Relaxed structures: I41/amd ZrSiO4(110) on C2/m In2Ge2O7(110)

2 cells of ZrSiO4(110) on 2 of In2Ge2O7(110), with [1-11] along [1-10]; the film is strained by +0.6% and −3.8% in the plane and +2.2% along its normal. The learned potential PET-MAD placed the film on the substrate, for up to three pairs of terminations. DFT then relaxed up to 6 Å on each side of the interface, with the rest of the substrate held and the rest of the film rigid, and the same atoms of each slab alone.

The strained slab of I41/amd ZrSiO4(110) alone (64 O, 16 Si and 16 Zr atoms), relaxed in r2SCAN+rVV10:
96
Lattice="-0.714 5.485 0 -9.877 0 0 0 0 32" pbc="T T F"
O -0.341 1.821 6.707
O -3.898 2.271 6.706
O -5.636 4.564 6.707
O -9.193 5.013 6.706
Si -9.349 0.674 7.495
Si -4.767 3.417 7.495
Zr -2.12 2.045 7.735
Zr -7.415 4.787 7.735
O -0.758 0.268 8.459
O -8.066 1.077 8.464
O -6.053 3.01 8.46
O -3.484 3.82 8.464
O -5.738 0.378 9.193
O -3.083 0.969 9.193
O -1.157 3.12 9.193
O -8.379 3.711 9.193
Zr -7.058 2.045 10.018
Zr -2.477 4.788 10.018
Si -4.411 0.674 10.073
Si -9.706 3.417 10.073
O -4.992 1.923 10.919
O -9.124 2.169 10.921
O -10.288 4.666 10.919
O -4.543 4.911 10.921
O -7.287 0.55 11.536
O -1.536 0.799 11.536
O -2.705 3.293 11.536
O -6.831 3.541 11.535
Zr -9.349 0.674 12.426
Si -2.121 2.045 12.397
Zr -4.768 3.417 12.426
Si -7.417 4.788 12.397
O -3.434 1.775 13.293
O -0.81 2.315 13.296
O -8.73 4.517 13.293
O -6.105 5.057 13.296
O -8.372 1.775 13.932
O -5.748 2.315 13.931
O -3.791 4.517 13.932
O -1.167 5.057 13.931
Zr -4.41 0.675 14.8
Si -7.06 2.044 14.83
Zr -9.706 3.418 14.8
Si -2.478 4.787 14.83
O -2.348 0.552 15.686
O -6.477 0.794 15.687
O -7.644 3.295 15.686
O -1.895 3.537 15.687
O -9.934 1.925 16.315
O -4.186 2.166 16.313
O -5.352 4.668 16.315
O -9.481 4.909 16.313
Si -9.35 0.674 17.17
Zr -2.12 2.045 17.2
Si -4.769 3.417 17.17
Zr -7.416 4.788 17.2
O -0.787 0.403 18.067
O -8.039 0.944 18.069
O -6.082 3.146 18.067
O -3.457 3.686 18.069
O -5.725 0.404 18.706
O -3.1 0.943 18.705
O -1.143 3.146 18.706
O -8.396 3.686 18.705
Si -4.412 0.673 19.604
Zr -7.058 2.047 19.574
Si -9.707 3.415 19.604
Zr -2.477 4.789 19.574
O -4.998 1.918 20.464
O -9.122 2.17 20.463
O -10.293 4.66 20.464
O -4.541 4.912 20.463
O -7.287 0.549 21.079
O -1.536 0.799 21.079
O -2.706 3.292 21.079
O -6.832 3.542 21.079
Si -2.12 2.046 21.925
Si -7.415 4.789 21.925
Zr -9.348 0.674 21.983
Zr -4.767 3.417 21.983
O -3.443 1.748 22.812
O -0.794 2.348 22.806
O -8.738 4.49 22.812
O -6.09 5.09 22.806
O -8.341 1.635 23.54
O -5.776 2.458 23.541
O -3.759 4.377 23.54
O -1.194 5.2 23.541
Zr -4.409 0.673 24.259
Zr -9.704 3.416 24.259
Si -7.057 2.045 24.511
Si -2.475 4.787 24.511
O -2.642 0.435 25.306
O -6.178 0.909 25.304
O -7.938 3.178 25.306
O -1.596 3.652 25.304
